Relaxed point defects in Ti3SiC2 (P63/mmc)

Each is one defect in a periodic cell, named by the atoms that it adds and removes. Nearby atoms may have rearranged, and its site needn't be the most stable one. Unless it was free, the lattice is the bulk crystal's, which may come from another functional.

O in place of one C atom (C35OSi18Ti54), relaxed in PBEsol:
108
Lattice="-9.1279 0 0 4.5639 -7.905 0 0 0 17.5769" pbc="T T T"
Ti -3.042 -5.27 -0.001
Ti 3.042 -5.27 -0.001
Ti 0 -0.001 -0.001
C -3.042 -7.027 1.268
C 0 -7.026 1.266
C 3.042 -7.027 1.268
C -4.564 -4.391 1.268
C -1.521 -4.391 1.267
C 1.521 -4.391 1.267
C -6.086 -1.757 1.266
C -3.042 -1.757 1.266
C 0 -1.757 1.267
Ti -4.564 -6.148 2.371
Ti -1.521 -6.148 2.37
Ti 1.521 -6.148 2.37
Ti -6.086 -3.513 2.37
Ti -3.042 -3.513 2.37
Ti 0 -3.513 2.372
Ti -7.607 -0.879 2.37
Ti -4.564 -0.878 2.369
Ti -1.521 -0.879 2.37
Si -3.041 -5.269 4.396
Si 0 -5.271 4.399
Si 3.041 -5.269 4.396
Si -7.606 -2.634 4.399
Si -4.564 -2.632 4.393
Si -1.522 -2.634 4.399
Si -6.083 -0.002 4.393
Si -3.045 -0.002 4.393
Si 0 -0.001 4.396
Ti -1.519 -6.151 6.419
Ti 1.519 -6.151 6.419
Ti -4.564 -6.148 6.416
Ti -6.084 -3.51 6.419
Ti -3.044 -3.51 6.419
Ti 0 -3.513 6.424
Ti -7.603 -0.878 6.419
Ti -4.564 -0.878 6.422
Ti -1.525 -0.878 6.419
C -3.048 -7.023 7.531
C 0 -7.026 7.525
C 3.048 -7.023 7.531
C -4.564 -4.398 7.531
C -1.523 -4.393 7.527
C 1.523 -4.393 7.527
C -6.086 -1.757 7.525
C -3.042 -1.757 7.525
C 0 -1.755 7.527
Ti -3.019 -5.256 8.774
Ti 0 -5.271 8.793
Ti 3.019 -5.256 8.774
Ti -7.606 -2.634 8.793
Ti -4.564 -2.636 8.791
Ti -1.522 -2.634 8.793
Ti -6.086 0 8.791
Ti -3.042 0 8.791
Ti 0 -0.027 8.774
O -4.564 -6.148 10.043
C -1.532 -6.147 10.055
C 1.532 -6.147 10.055
C -6.081 -3.524 10.055
C -3.047 -3.524 10.055
C 0 -3.513 10.063
C -7.613 -0.87 10.055
C -4.564 -0.878 10.061
C -1.514 -0.87 10.055
Ti -3.041 -7.027 11.163
Ti 0 -7.025 11.162
Ti 3.041 -7.027 11.163
Ti -4.564 -4.39 11.163
Ti -1.52 -4.391 11.166
Ti 1.52 -4.391 11.166
Ti -6.086 -1.757 11.162
Ti -3.042 -1.757 11.162
Ti 0 -1.758 11.166
Si -4.564 -7.898 13.177
Si -1.537 -7.896 13.177
Si 1.537 -7.896 13.177
Si -6.079 -5.273 13.177
Si -3.049 -5.273 13.177
Si 0 -5.272 13.185
Si -4.564 -2.653 13.177
Si -7.605 -2.634 13.185
Si -1.523 -2.634 13.185
Ti -3.044 -7.026 15.206
Ti 0 -7.027 15.2
Ti 3.044 -7.026 15.206
Ti -4.564 -4.393 15.206
Ti -1.522 -4.392 15.202
Ti 1.522 -4.392 15.202
Ti -6.085 -1.756 15.2
Ti -3.043 -1.756 15.2
Ti 0 -1.756 15.202
C -4.564 -6.148 16.31
C -1.521 -6.149 16.307
C 1.521 -6.149 16.307
C -6.085 -3.513 16.307
C -3.043 -3.513 16.307
C 0 -3.513 16.307
C -7.606 -0.879 16.307
C -4.564 -0.878 16.305
C -1.522 -0.879 16.307
Ti 0 -5.27 17.575
Ti -4.564 -2.635 17.574
Ti -1.521 -2.635 17.575
Ti 1.521 -2.635 17.575
Ti -6.085 0 17.574
Ti -3.043 0 17.574
